Relaxed point defects in CaCuAs (P63/mmc)

Each is one defect in a periodic cell, named by the atoms that it adds and removes. Nearby atoms may have rearranged, and its site needn't be the most stable one. Unless it was free, the lattice is the bulk crystal's, which may come from another functional.

One interstitial As atom (As17Ca16Cu16, charge +1), loosely relaxed in r2SCAN:
49
Lattice="-6.2369 -3.6009 -7.9436 -6.2369 -3.6009 7.9436 -10.3948 3.6009 0" pbc="T T T"
Ca -16.622 -0.002 -7.886
As -12.484 -2.385 -5.979
As -8.278 -2.366 -5.864
Cu -10.401 -1.169 -5.945
Cu -14.563 -1.162 -5.847
Ca -12.404 0.003 -4.065
Ca -10.51 -3.646 -4.001
Ca -6.241 -3.471 -3.873
As -12.514 -4.866 -1.988
Cu -8.793 -2.735 -2.016
Cu -20.844 -2.488 -1.983
Cu -12.543 -2.497 -1.988
Cu -16.685 -2.432 -1.989
As -18.773 -1.354 -1.992
As -14.589 -1.342 -1.987
As -10.578 -1.217 -1.988
As -7.245 -1.199 -1.973
As -5.021 -0.977 -1.982
Cu -14.102 0.851 -1.993
Cu -10.329 1.128 -1.986
As -12.281 2.365 -1.985
Ca -6.231 -3.453 -0.103
Ca -18.727 -3.648 0.007
Ca -14.563 -3.632 0.001
Ca -10.487 -3.643 0.012
Ca -12.413 0.005 0.083
Ca -8.467 0.125 0.17
Ca -3.937 0.097 0.256
Cu -8.291 -4.775 1.838
As -16.635 -2.361 1.869
As -8.275 -2.359 1.9
Cu -14.566 -1.17 1.882
Cu -6.22 -1.174 1.93
As -10.379 -5.989 1.959
Cu -12.451 -4.778 2.033
As -12.482 -2.385 1.98
As -4.145 -2.392 1.994
Cu -10.4 -1.173 1.97
Cu -2.063 -1.178 2.137
As -10.404 1.237 2.115
Ca -10.195 -3.499 3.709
Ca -14.676 -3.48 3.807
Ca -16.62 -0.013 3.916
Ca -12.494 -0.052 3.967
Ca -8.326 -0.04 3.971
Cu -12.486 -2.478 5.983
Cu -8.35 -2.458 5.957
As -14.559 -1.229 5.958
As -10.396 -1.221 5.965

One interstitial As atom (As17Ca16Cu16, charge -1), loosely relaxed in r2SCAN:
49
Lattice="-6.2369 -3.6009 -7.9436 -6.2369 -3.6009 7.9436 -10.3948 3.6009 0" pbc="T T T"
As -12.466 -2.382 -6.017
As -8.255 -2.429 -6.002
Cu -10.326 -1.258 -6.015
Cu -14.544 -1 -6.02
As -14.532 1.173 -4.78
Ca -10.401 -3.658 -4.02
Ca -14.54 -3.528 -4.048
Ca -16.797 -0.124 -3.927
Ca -12.27 -0.132 -3.93
Cu -14.571 1.181 -2.155
As -12.496 -4.813 -2.149
As -18.729 -1.23 -2.094
Cu -10.371 1.188 -2.054
Cu -16.617 -2.416 -2.008
Cu -12.465 -2.417 -2.021
Cu -8.296 -2.406 -2
As -10.365 -1.205 -2.024
As -12.486 2.371 -1.964
Cu -20.805 -2.443 -1.902
As -14.557 -1.241 -1.908
As -6.25 -1.205 -1.875
Ca -18.522 -3.719 -0.109
Ca -10.388 -3.396 -0.122
Ca -10.573 3.492 -0.133
Ca -14.471 -3.653 -0.01
Ca -4.154 -0.053 -0.047
Ca -16.667 -0.05 -0.015
Ca -12.514 -0.005 -0.036
Ca -8.311 0.075 -0.021
As -10.404 -5.99 0.716
As -16.655 -2.439 1.94
As -8.341 -2.432 1.945
Cu -18.874 -1.316 1.947
Cu -6.271 -1.207 1.92
Cu -10.391 -1.145 1.938
As -14.577 1.173 1.943
As -10.367 1.237 1.941
Cu -12.509 2.356 1.935
Cu -12.292 -4.913 1.955
As -12.444 -2.423 1.956
Cu -14.568 -1.245 1.978
Ca -14.472 -3.664 3.907
Ca -16.675 -0.033 3.903
Ca -12.5 0.001 3.933
Ca -10.39 -3.402 3.994
As -14.544 -1.242 5.762
Cu -12.471 -2.423 5.917
Cu -8.303 -2.409 5.886
As -10.364 -1.202 5.917

One interstitial As atom (As17Ca16Cu16, charge -3), loosely relaxed in r2SCAN:
49
Lattice="-6.2369 -3.6009 -7.9436 -6.2369 -3.6009 7.9436 -10.3948 3.6009 0" pbc="T T T"
As -12.471 -2.369 -6.023
As -8.246 -2.44 -5.996
Cu -10.334 -1.262 -6.028
Cu -14.548 -0.927 -5.999
As -14.539 1.176 -4.654
Ca -14.548 -3.507 -4.055
Ca -8.233 -0.088 -4.051
Ca -10.392 -3.661 -4.03
Ca -16.771 -0.109 -3.921
Ca -12.29 -0.115 -3.929
As -12.499 -4.809 -2.227
Cu -14.559 1.158 -2.181
As -18.715 -1.208 -2.121
Cu -10.363 1.192 -2.06
Cu -16.613 -2.411 -1.997
Cu -12.469 -2.423 -2.027
Cu -8.286 -2.397 -1.998
As -10.366 -1.205 -2.028
Cu -20.808 -2.422 -1.879
As -12.467 2.37 -1.936
As -14.554 -1.252 -1.831
As -6.249 -1.199 -1.825
Ca -18.552 -3.711 -0.138
Ca -10.385 -3.419 -0.125
Ca -10.543 3.506 -0.139
Ca -14.451 -3.672 -0.001
Ca -4.139 -0.066 -0.047
Ca -16.675 -0.049 0.005
Ca -12.512 0.002 -0.029
Ca -8.333 0.091 -0.007
As -10.398 -6 0.597
As -16.661 -2.458 1.931
Cu -18.938 -1.358 1.941
Cu -6.282 -1.198 1.914
As -14.587 1.173 1.942
As -10.376 1.246 1.935
Cu -12.505 2.36 1.932
Cu -12.223 -4.951 1.953
As -12.439 -2.433 1.967
As -8.364 -2.43 1.952
Cu -14.566 -1.249 1.982
Cu -10.403 -1.153 1.965
Ca -16.684 -0.038 3.881
Ca -12.505 0.026 3.929
Ca -10.391 -3.436 4.023
As -14.542 -1.245 5.707
Cu -12.473 -2.423 5.912
Cu -8.297 -2.41 5.885
As -10.365 -1.204 5.915

One interstitial Ca atom (As16Ca17Cu16, charge +2), loosely relaxed in r2SCAN:
49
Lattice="-6.2369 -3.6009 -7.9436 -6.2369 -3.6009 7.9436 -10.3948 3.6009 0" pbc="T T T"
Cu -14.55 -1.196 -6.026
As -12.472 -2.405 -5.92
As -8.301 -2.407 -5.868
Cu -10.348 -1.201 -5.878
Ca -14.537 -3.589 -3.939
Ca -10.427 -3.363 -3.945
Ca -16.602 -0.002 -3.902
Ca -12.494 -0.006 -3.931
Ca -8.272 -0.019 -3.938
As -12.477 -4.806 -2.106
As -18.725 -1.223 -2.083
Cu -16.621 -2.431 -1.974
Cu -12.479 -2.38 -1.965
Cu -8.311 -2.397 -1.973
Cu -10.389 1.23 -1.98
As -14.563 -1.226 -1.895
As -6.235 -1.224 -1.91
As -10.397 -1.143 -1.948
Cu -14.578 1.155 -1.914
As -12.525 2.346 -1.946
Ca -20.816 -2.429 -0.73
Ca -14.508 -3.613 0.027
Ca -16.631 -0.016 0.042
Ca -8.288 0.022 0.017
Ca -18.355 -3.81 0.107
Ca -10.39 -3.21 0.107
Ca -4.168 -0.052 0.077
Ca -12.509 -0.016 0.087
Ca -10.786 3.357 0.181
Cu -12.45 -4.821 1.926
Cu -18.736 -1.228 1.861
As -16.619 -2.413 2.026
As -12.462 -2.414 2.035
As -8.306 -2.398 2.009
As -20.788 -2.413 2.056
Cu -14.549 -1.224 2.086
Cu -10.364 -1.175 2.057
Cu -6.237 -1.206 2.061
As -14.575 1.173 2.125
As -10.378 1.193 2.078
Cu -12.529 2.355 2.241
Ca -16.837 -0.128 3.945
Ca -10.396 -3.647 4.014
Ca -12.264 -0.159 4.006
Cu -14.525 1.208 4.574
As -14.529 -1.206 5.834
Cu -12.44 -2.437 5.972
Cu -8.288 -2.449 5.962
As -10.331 -1.261 6.003

As in place of one Ca atom (As17Ca15Cu16, charge -3), loosely relaxed in r2SCAN:
48
Lattice="-6.2369 -3.6009 -7.9436 -6.2369 -3.6009 7.9436 -10.3948 3.6009 0" pbc="T T T"
As -12.54 -2.36 -6.055
Cu -14.704 -1.131 -6.128
Cu -10.449 -1.207 -5.97
As -8.418 -2.424 -5.83
Ca -10.422 -3.648 -3.993
Ca -6.309 -3.642 -3.975
Ca -8.294 -0.069 -4.011
Ca -12.414 -0.083 -3.914
As -12.534 -4.756 -2.31
Cu -4.171 -2.408 -2.103
As -8.341 -4.813 -2.004
Cu -16.654 -2.424 -1.961
Cu -12.482 -2.404 -1.987
Cu -8.337 -2.409 -1.966
Cu -10.385 1.241 -1.995
As -12.491 2.388 -2.038
Cu -10.462 -6.028 -1.851
As -14.588 -1.224 -1.942
As -10.41 -1.2 -1.924
As -6.262 -1.208 -1.922
Ca -14.512 -3.71 -0.019
Ca -10.429 -3.704 0.003
Ca -18.837 -3.582 -0.005
Ca -16.651 -0.025 -0.008
Ca -12.485 0.018 -0.012
Ca -4.135 -0.013 -0.023
Ca -8.375 0.071 -0.021
As -11.419 -6.52 0.312
Cu -12.496 -4.937 1.851
As -12.491 -2.495 1.926
As -16.648 -2.419 1.94
As -8.338 -2.402 1.926
Cu -6.268 -1.185 1.937
As -14.574 1.181 1.901
Cu -12.487 2.39 1.944
Cu -14.557 -1.245 1.979
Cu -10.445 -1.25 1.979
Cu -8.297 -4.789 2.093
As -10.459 1.126 2.097
As -20.72 -2.369 2.525
Ca -8.368 0.056 3.9
Ca -10.428 -3.504 4.024
Ca -16.612 0.004 3.973
Ca -12.512 0.01 3.962
As -14.515 -1.253 5.653
Cu -8.29 -2.418 5.933
Cu -12.479 -2.407 5.956
As -10.397 -1.216 6.004

Ca in place of one As atom (As15Ca17Cu16, charge +1), loosely relaxed in r2SCAN:
48
Lattice="-6.2369 -3.6009 -7.9436 -6.2369 -3.6009 7.9436 -10.3948 3.6009 0" pbc="T T T"
Cu -14.537 -1.217 -5.989
Cu -10.399 -1.214 -5.988
As -12.459 -2.392 -5.934
As -8.29 -2.386 -5.822
Ca -14.504 -3.612 -3.966
Ca -10.427 -3.619 -4.014
Ca -16.548 -0.337 -4.03
Ca -12.49 0.01 -3.986
Ca -6.415 -1.147 -2.769
Cu -14.517 1.135 -2.064
Cu -10.387 -5.971 -2.021
As -12.451 -4.805 -1.981
Cu -12.427 -2.43 -1.989
As -18.672 -1.238 -1.981
As -10.403 -1.152 -1.979
As -12.447 2.403 -1.978
Cu -8.568 -2.544 -1.91
Cu -16.59 -2.442 -1.933
As -14.472 -1.259 -1.944
Cu -10.402 1.244 -1.93
Ca -16.585 -0.009 -0.052
Ca -4.185 -0.032 -0.069
Ca -12.464 -7.173 0.019
Ca -18.726 -3.598 0.018
Ca -14.51 -3.635 0.009
Ca -12.475 -0.002 0.006
Ca -8.338 0.052 0.029
Ca -10.47 -3.644 0.064
Cu -8.327 -4.79 1.917
As -16.672 -2.375 1.872
As -8.279 -2.384 1.893
As -4.15 -2.393 1.942
Cu -14.564 -1.186 1.925
Cu -6.224 -1.187 1.883
As -10.403 1.169 1.923
Cu -10.394 -1.218 1.984
Cu -2.09 -1.192 1.983
As -10.408 -6.001 2.051
As -12.476 -2.427 2.125
Cu -12.475 -4.806 2.199
Ca -14.9 -3.379 3.839
Ca -10.094 -3.503 3.919
Ca -6.231 -3.56 3.957
Ca -12.474 -0.028 3.98
As -14.559 -1.141 5.917
Cu -8.273 -2.399 6.006
As -10.357 -1.211 5.964
Cu -12.497 -2.289 6.187

Ca in place of one As atom (As15Ca17Cu16, charge -1, atomic moments summing to 0.7 μB), loosely relaxed in r2SCAN:
48
Lattice="-6.2369 -3.6009 -7.9436 -6.2369 -3.6009 7.9436 -10.3948 3.6009 0" pbc="T T T"
Cu -14.532 -1.191 -5.966
Cu -10.404 -1.208 -5.961
As -12.466 -2.399 -5.941
As -8.315 -2.392 -5.907
Ca -10.485 -3.656 -4.077
Ca -16.551 -0.182 -4.049
Ca -12.491 0.019 -3.979
Ca -6.479 -1.33 -2.11
Cu -10.381 -5.949 -1.999
As -12.448 -4.792 -1.989
Cu -8.73 -2.652 -1.978
Cu -16.549 -2.411 -2.003
Cu -12.421 -2.425 -1.991
As -18.645 -1.265 -1.988
As -14.46 -1.242 -1.963
As -10.412 -1.129 -1.984
Cu -14.44 1.133 -2.01
Cu -10.364 1.26 -1.967
As -12.409 2.417 -1.989
Ca -4.144 0.013 -0.073
Ca -12.458 -7.14 0.018
Ca -18.702 -3.616 0.009
Ca -14.48 -3.626 0.024
Ca -12.475 0.007 0.011
Ca -10.496 -3.659 0.11
Ca -16.569 -0.141 0.058
Ca -8.389 0.124 0.06
Cu -6.247 -1.206 1.66
As -10.395 -5.998 1.972
Cu -8.335 -4.796 1.988
As -16.647 -2.397 1.975
As -12.477 -2.4 2.015
As -8.314 -2.399 1.951
As -4.157 -2.397 1.968
Cu -14.545 -1.188 1.984
Cu -10.399 -1.212 1.999
Cu -2.095 -1.191 1.97
As -10.403 1.194 1.973
Cu -12.482 -4.802 2.377
Ca -14.697 -3.446 3.888
Ca -10.319 -3.572 4.022
Ca -6.222 -3.529 3.952
Ca -12.465 -0.012 3.965
Ca -8.252 -0.017 3.954
As -14.543 -1.108 5.931
Cu -8.275 -2.38 5.963
Cu -12.469 -2.267 6.031
As -10.341 -1.158 5.961

Ca in place of one As atom (As15Ca17Cu16, charge -3), relaxed in r2SCAN:
48
Lattice="-6.2369 -3.6009 -7.9436 -6.2369 -3.6009 7.9436 -10.3948 3.6009 0" pbc="T T T"
Cu -14.531 -1.182 -5.962
Cu -10.414 -1.213 -5.966
As -12.468 -2.411 -5.946
As -8.328 -2.397 -5.943
Ca -10.485 -3.648 -4.097
Ca -16.568 -0.157 -4.04
Ca -12.484 0.033 -3.975
Cu -10.369 -5.93 -2.005
As -12.442 -4.786 -1.989
Cu -8.744 -2.647 -2.018
Cu -16.55 -2.409 -2.045
Cu -12.412 -2.418 -1.984
Ca -6.505 -1.36 -2.025
As -18.634 -1.25 -1.966
As -14.456 -1.245 -1.977
As -10.407 -1.113 -1.984
Cu -14.443 1.141 -1.98
As -12.393 2.414 -1.995
Cu -10.348 1.274 -1.946
Ca -4.142 0.014 -0.103
Ca -12.447 -7.145 0.021
Ca -18.69 -3.624 0.002
Ca -14.482 -3.625 0.031
Ca -12.469 0.008 0.017
Ca -10.472 -3.649 0.112
Ca -16.557 -0.175 0.065
Ca -8.403 0.132 0.06
Cu -6.255 -1.225 1.531
As -10.397 -5.988 1.965
Cu -8.337 -4.801 1.987
As -16.643 -2.404 1.985
As -12.48 -2.411 1.979
As -8.322 -2.409 1.98
As -4.167 -2.401 1.983
Cu -14.54 -1.196 1.997
Cu -10.403 -1.223 2.017
Cu -2.104 -1.195 1.952
As -10.404 1.195 1.982
Cu -12.491 -4.805 2.482
Ca -14.676 -3.455 3.907
Ca -6.219 -3.53 3.941
Ca -8.257 -0.008 3.946
Ca -12.462 -0.004 3.957
Ca -10.354 -3.588 4.066
As -14.538 -1.087 5.935
Cu -8.266 -2.378 5.96
Cu -12.472 -2.281 5.984
As -10.338 -1.15 5.967

Ca in place of one As atom (As15Ca17Cu16, charge +2, atomic moments summing to 0.4 μB), relaxed in r2SCAN:
48
Lattice="-6.2369 -3.6009 -7.9436 -6.2369 -3.6009 7.9436 -10.3948 3.6009 0" pbc="T T T"
As -12.472 -2.393 -5.973
Cu -14.548 -1.213 -5.964
Cu -10.409 -1.202 -5.97
As -8.299 -2.388 -5.816
Ca -10.431 -3.626 -4.005
Ca -16.601 -0.349 -4.029
Ca -12.479 -0.004 -3.98
Ca -6.32 -1.137 -2.689
Cu -10.401 -5.995 -1.983
As -12.456 -4.805 -1.974
Cu -12.443 -2.427 -1.983
As -18.694 -1.248 -1.965
As -10.404 -1.174 -1.974
As -2.066 -1.177 -1.977
Cu -14.447 1.109 -1.982
Cu -16.613 -2.451 -1.922
Cu -8.531 -2.539 -1.92
As -14.513 -1.259 -1.948
Cu -10.435 1.219 -1.922
Ca -12.469 -7.166 0.047
Ca -14.504 -3.629 0.036
Ca -16.599 -0.054 -0.005
Ca -12.468 -0.022 0.035
Ca -4.112 0.026 0.011
Ca -8.358 0.056 0.026
Ca -18.739 -3.572 0.052
Ca -10.472 -3.649 0.071
Cu -8.329 -4.792 1.948
As -16.667 -2.376 1.905
As -8.274 -2.378 1.874
As -4.152 -2.392 1.94
Cu -6.218 -1.182 1.855
As -10.405 1.165 1.935
Cu -14.556 -1.186 1.954
Cu -10.396 -1.218 1.977
Cu -2.09 -1.198 1.988
As -10.418 -6 2.118
As -12.477 -2.436 2.141
Cu -12.484 -4.817 2.256
Ca -10.075 -3.458 3.884
Ca -14.889 -3.405 3.855
Ca -6.221 -3.556 3.951
Ca -12.481 -0.017 3.973
Ca -8.265 -0.013 3.962
As -14.597 -1.171 5.937
Cu -8.269 -2.392 6.01
As -10.346 -1.215 5.972
Cu -12.487 -2.207 6.131

Cu in place of one As atom (As15Ca16Cu17, charge -2, atomic moments summing to 0.9 μB), relaxed in r2SCAN:
48
Lattice="-6.2369 -3.6009 -7.9436 -6.2369 -3.6009 7.9436 -10.3948 3.6009 0" pbc="T T T"
As -8.325 -2.404 -5.992
Cu -14.558 -1.21 -5.96
Cu -10.397 -1.202 -5.959
As -12.468 -2.393 -5.925
Ca -14.545 -3.598 -3.973
Ca -10.395 -3.602 -3.984
Ca -12.486 0.01 -3.962
Ca -6.229 -3.545 -3.905
Ca -8.267 -0.024 -3.9
Cu -10.417 -5.993 -1.985
As -12.473 -4.796 -1.986
Cu -16.623 -2.388 -1.993
Cu -12.47 -2.416 -1.982
Cu -8.339 -2.425 -1.987
As -18.73 -1.228 -1.986
As -14.517 -1.232 -1.969
As -10.416 -1.204 -1.988
Cu -6.232 -1.198 -1.989
Cu -14.572 1.183 -2.009
Cu -10.385 1.204 -1.982
As -12.449 2.4 -1.983
Ca -6.228 -3.55 -0.075
Ca -8.259 -0.025 -0.073
Ca -4.23 -0.041 -0.101
Ca -12.471 -7.199 0
Ca -18.709 -3.62 -0.013
Ca -14.543 -3.609 0.003
Ca -10.393 -3.603 0.011
Ca -12.483 0.002 -0.006
Cu -6.239 -1.204 1.918
Cu -8.32 -4.803 1.985
As -20.781 -2.405 1.95
As -16.63 -2.4 1.984
As -12.466 -2.395 1.965
As -8.319 -2.409 2.016
Cu -14.56 -1.213 1.985
Cu -10.388 -1.203 1.986
Cu -2.084 -1.199 1.984
As -14.547 1.196 2.003
As -10.391 1.202 1.985
Cu -12.479 -4.801 2.053
Ca -6.24 -3.589 3.966
Ca -12.479 -0.011 3.974
Ca -10.465 -3.642 4.068
As -14.566 -1.155 5.937
Cu -12.502 -2.408 5.967
Cu -8.311 -2.391 5.956
As -10.388 -1.175 5.95

Cu in place of one As atom (As15Ca16Cu17, charge -4), relaxed in r2SCAN:
48
Lattice="-6.2369 -3.6009 -7.9436 -6.2369 -3.6009 7.9436 -10.3948 3.6009 0" pbc="T T T"
As -8.34 -2.396 -6.02
Cu -14.557 -1.21 -5.961
As -12.461 -2.383 -5.93
Cu -10.407 -1.193 -5.949
Ca -14.536 -3.581 -3.979
Ca -10.403 -3.595 -3.979
Ca -6.247 -3.495 -3.85
Ca -8.264 -0.059 -3.858
Ca -12.495 0.016 -3.932
As -12.469 -4.799 -1.989
Cu -20.825 -2.427 -2.034
Cu -16.624 -2.356 -1.99
Cu -8.336 -2.421 -1.988
Cu -4.157 -2.39 -1.985
As -18.77 -1.258 -1.994
As -10.467 -1.224 -1.98
Cu -6.249 -1.216 -1.988
Cu -10.36 1.188 -1.965
As -12.408 2.407 -1.965
Cu -12.507 -2.421 -1.944
As -14.536 -1.212 -1.948
Ca -6.259 -3.528 -0.116
Ca -8.226 -0.067 -0.126
Ca -4.229 -0.029 -0.133
Ca -22.847 -3.592 0.004
Ca -18.712 -3.629 -0.044
Ca -14.547 -3.613 0.013
Ca -10.394 -3.612 0.002
Ca -12.484 0.005 -0.007
Cu -6.24 -1.209 1.848
As -20.766 -2.405 1.952
As -16.632 -2.398 1.983
As -12.464 -2.401 1.952
As -8.323 -2.422 2.044
As -4.155 -2.399 2.017
Cu -18.715 -1.21 1.964
Cu -14.557 -1.21 1.985
Cu -10.385 -1.203 1.986
Cu -2.084 -1.193 1.984
As -10.385 1.208 1.984
Cu -12.48 -4.806 2.119
Ca -6.249 -3.592 3.956
Ca -12.474 -0.012 3.977
Ca -10.454 -3.648 4.1
As -14.555 -1.187 5.917
As -10.365 -1.138 5.935
Cu -12.461 -2.415 5.955
Cu -8.301 -2.38 5.956

Cu in place of one As atom (As15Ca16Cu17, charge -1, atomic moments summing to 0.3 μB), relaxed in r2SCAN:
48
Lattice="-6.2369 -3.6009 -7.9436 -6.2369 -3.6009 7.9436 -10.3948 3.6009 0" pbc="T T T"
As -8.324 -2.403 -5.977
Cu -14.555 -1.204 -5.958
Cu -10.394 -1.201 -5.959
As -12.468 -2.39 -5.927
Ca -10.396 -3.601 -4.001
Ca -12.486 0.011 -3.977
Ca -6.21 -3.578 -3.946
Cu -10.407 -5.971 -1.994
As -12.469 -4.794 -1.988
Cu -16.629 -2.431 -1.989
Cu -12.441 -2.418 -1.988
Cu -8.353 -2.432 -1.986
As -14.5 -1.261 -1.979
As -18.69 -1.203 -1.986
As -10.372 -1.181 -1.989
Cu -6.219 -1.184 -1.988
As -2.097 -1.207 -1.986
Cu -14.606 1.147 -2.011
Cu -10.41 1.22 -1.983
Ca -4.231 -0.042 -0.071
Ca -12.475 -7.187 0.009
Ca -18.71 -3.618 0.004
Ca -14.535 -3.612 0.011
Ca -10.394 -3.604 0.027
Ca -6.21 -3.581 -0.033
Ca -12.485 0.005 0.007
Ca -8.277 0.013 -0.029
Cu -6.238 -1.203 1.909
Cu -8.317 -4.8 1.987
As -20.779 -2.403 1.955
As -16.63 -2.399 1.985
As -12.468 -2.392 1.964
As -8.321 -2.406 2.003
Cu -14.558 -1.208 1.984
Cu -10.389 -1.201 1.984
Cu -2.082 -1.197 1.986
As -14.545 1.196 2.004
As -10.393 1.202 1.985
Cu -12.477 -4.8 2.061
Ca -14.518 -3.589 4.001
Ca -10.466 -3.644 4.039
Ca -6.239 -3.582 3.957
Ca -12.476 -0.014 3.959
Ca -8.302 -0.008 3.961
As -14.574 -1.126 5.946
Cu -12.538 -2.412 5.971
Cu -8.315 -2.401 5.956
As -10.404 -1.215 5.955

Cu in place of one As atom (As31Ca32Cu33, charge +2), relaxed in r2SCAN:
96
Lattice="10.3948 3.6009 -7.9436 -2.079 10.8026 -7.9436 10.3948 3.6009 7.9436" pbc="T T T"
As 8.315 12.002 -13.893
Cu 6.243 13.203 -13.895
Ca 8.312 14.373 -11.896
Cu 6.229 8.406 -9.929
Cu 10.394 8.399 -9.929
As 4.16 9.6 -9.929
As 8.32 9.59 -9.932
Cu 4.142 12.002 -9.928
Cu 8.309 11.985 -9.93
Cu 12.466 12.001 -9.929
As 6.237 13.196 -9.931
As 10.386 13.203 -9.935
Cu 14.55 15.612 -9.929
Ca 8.317 14.373 -7.965
Ca 10.395 3.612 -7.927
Ca 4.168 7.198 -7.928
Ca 8.327 7.195 -7.932
Ca 12.462 7.196 -7.928
Ca 2.074 10.804 -7.929
Ca 6.243 10.795 -7.928
Ca 10.392 10.794 -7.928
Ca 14.545 10.807 -7.932
Ca 12.479 14.401 -7.936
Ca 16.623 14.407 -7.932
Cu 6.245 5.997 -5.951
As 2.078 8.399 -5.957
As 6.236 8.401 -5.955
As 14.551 8.402 -5.951
Cu 0.005 9.6 -5.952
Cu 4.162 9.599 -5.959
Cu 8.323 9.595 -5.951
Cu 12.475 9.596 -5.951
As 4.159 12.004 -5.959
As 8.317 12.001 -5.963
As 12.474 12.002 -5.958
As 16.634 12 -5.962
Cu 6.245 13.202 -5.965
Cu 10.401 13.201 -5.965
Cu 14.559 13.198 -5.958
As 14.553 15.602 -5.958
As 8.321 4.804 -5.927
As 12.469 4.803 -5.922
Cu 10.401 5.996 -5.872
As 10.393 8.392 -5.927
Ca 6.228 3.595 -3.983
Ca -0.003 7.192 -3.987
Ca 4.151 7.204 -3.984
Ca 12.497 7.22 -3.952
Ca 2.086 10.799 -3.983
Ca 6.23 10.806 -3.983
Ca 10.395 10.811 -3.982
Ca 14.563 10.799 -3.988
Ca 12.47 14.405 -3.987
Ca 16.639 14.395 -3.988
Ca 8.288 7.216 -3.947
Cu 2.072 1.204 -1.984
As 0.002 2.399 -1.986
As 4.156 2.404 -1.985
Cu 4.143 4.802 -1.985
Cu 8.302 4.798 -1.983
Cu 12.485 4.796 -1.991
As 2.077 6.008 -1.986
As 6.231 6.007 -1.984
Cu 10.393 6.003 -1.986
As 14.548 6.009 -1.988
Cu 6.209 8.416 -1.985
Cu 10.39 8.416 -1.98
Cu 14.564 8.417 -1.986
Cu 18.712 8.402 -1.985
As 4.14 9.614 -1.986
As 8.306 9.602 -1.98
As 12.479 9.605 -1.987
As 16.645 9.605 -1.988
Cu 8.308 12.013 -1.985
Cu 12.466 12.014 -1.985
As 6.232 13.199 -1.985
As 10.392 13.204 -1.985
Ca 6.227 3.596 0.012
Ca 8.288 7.216 -0.022
Ca 12.502 7.214 -0.021
Ca 16.636 7.208 0.015
Ca 10.394 10.814 0.012
Cu 10.399 5.998 1.899
As 10.395 8.395 1.95
Cu 4.162 2.397 1.99
As 8.321 4.803 1.953
As 12.467 4.804 1.956
Cu 6.245 5.995 1.976
Cu 14.557 5.995 1.979
As 14.553 8.4 1.98
Cu 8.324 9.597 1.976
Cu 12.478 9.594 1.978
Ca 6.243 3.608 3.957
Ca 10.396 3.613 3.957
Ca 8.327 7.195 3.958
Ca 12.462 7.194 3.957

One Cu vacancy (As32Ca32Cu31, charge -1), relaxed in r2SCAN:
95
Lattice="10.3948 3.6009 -7.9436 -2.079 10.8026 -7.9436 10.3948 3.6009 7.9436" pbc="T T T"
As 8.316 12.005 -13.902
Ca 6.239 10.806 -11.913
Ca 10.393 10.806 -11.913
Cu 6.24 8.4 -9.92
Cu 10.388 8.406 -9.92
As 4.16 9.601 -9.921
As 8.316 9.601 -9.93
Cu 4.151 12.008 -9.928
Cu 8.311 12.012 -9.937
Cu 12.466 12.007 -9.931
As 6.238 13.204 -9.936
As 10.391 13.206 -9.932
Cu 14.545 15.608 -9.931
Ca 8.315 14.401 -7.955
Ca 12.474 14.403 -7.952
Ca 10.393 3.668 -7.874
Ca 8.376 7.166 -7.872
Ca 12.414 7.168 -7.874
Ca 2.074 10.805 -7.929
Ca 6.246 10.801 -7.945
Ca 10.394 10.796 -7.933
As 8.298 4.789 -5.959
As 12.488 4.792 -5.962
Cu 6.225 5.986 -5.96
As 2.09 8.38 -5.958
As 6.245 8.398 -5.958
As 10.397 8.421 -5.959
As 14.55 8.399 -5.958
Cu 0.023 9.592 -5.96
Cu 4.171 9.594 -5.959
Cu 8.325 9.617 -5.96
Cu 12.476 9.616 -5.959
As 4.181 12.003 -5.959
As 8.31 12.024 -5.957
As 12.488 12.015 -5.96
As 16.631 12.001 -5.96
Cu 6.247 13.211 -5.959
Cu 10.406 13.199 -5.96
Cu 14.564 13.196 -5.959
As 14.548 15.585 -5.959
Cu 16.619 16.795 -5.959
Ca 2.079 3.601 -3.963
Ca 6.241 3.604 -3.986
Ca 10.394 3.668 -4.044
Ca 4.162 7.194 -3.972
Ca 8.377 7.166 -4.046
Ca 12.414 7.167 -4.043
Ca 16.627 7.2 -3.969
Ca 2.072 10.805 -3.989
Ca 6.246 10.801 -3.972
Ca 10.394 10.797 -3.986
Ca 14.551 10.799 -3.969
Ca 18.706 10.804 -3.96
Ca 12.474 14.403 -3.965
Cu 2.071 1.205 -1.974
As 4.154 2.403 -1.985
Cu 4.146 4.802 -1.978
Cu 8.309 4.804 -1.995
Cu 12.465 4.806 -1.996
As 2.077 6 -1.982
As 6.237 6 -1.988
As 10.392 6.003 -1.987
As 14.548 6.003 -1.989
Cu 6.242 8.399 -1.996
Cu 10.389 8.407 -1.995
Cu 14.542 8.402 -1.993
Cu 18.704 8.406 -1.976
As 4.161 9.6 -1.996
As 8.316 9.602 -1.987
As 12.473 9.6 -1.993
As 16.632 9.603 -1.987
Cu 8.309 12.013 -1.978
Cu 12.466 12.007 -1.984
As 6.237 13.205 -1.983
As 10.391 13.205 -1.985
Ca 6.233 3.599 -0.004
Ca 4.156 7.198 -0.004
Ca 8.311 7.203 -0.014
Ca 12.475 7.203 -0.012
Ca 16.636 7.205 0.011
Ca 6.238 10.805 -0.004
Ca 10.393 10.807 -0.004
Ca 14.558 10.795 -0.001
Cu 4.18 2.384 1.984
As 8.314 4.807 1.984
As 12.472 4.801 1.985
Cu 6.238 5.997 1.984
Cu 10.4 5.997 1.984
Cu 14.56 5.993 1.984
As 10.386 8.399 1.984
As 14.53 8.396 1.986
Cu 8.318 9.602 1.984
Cu 12.468 9.589 1.984
Ca 10.394 3.6 3.981
As 10.393 6.002 5.955
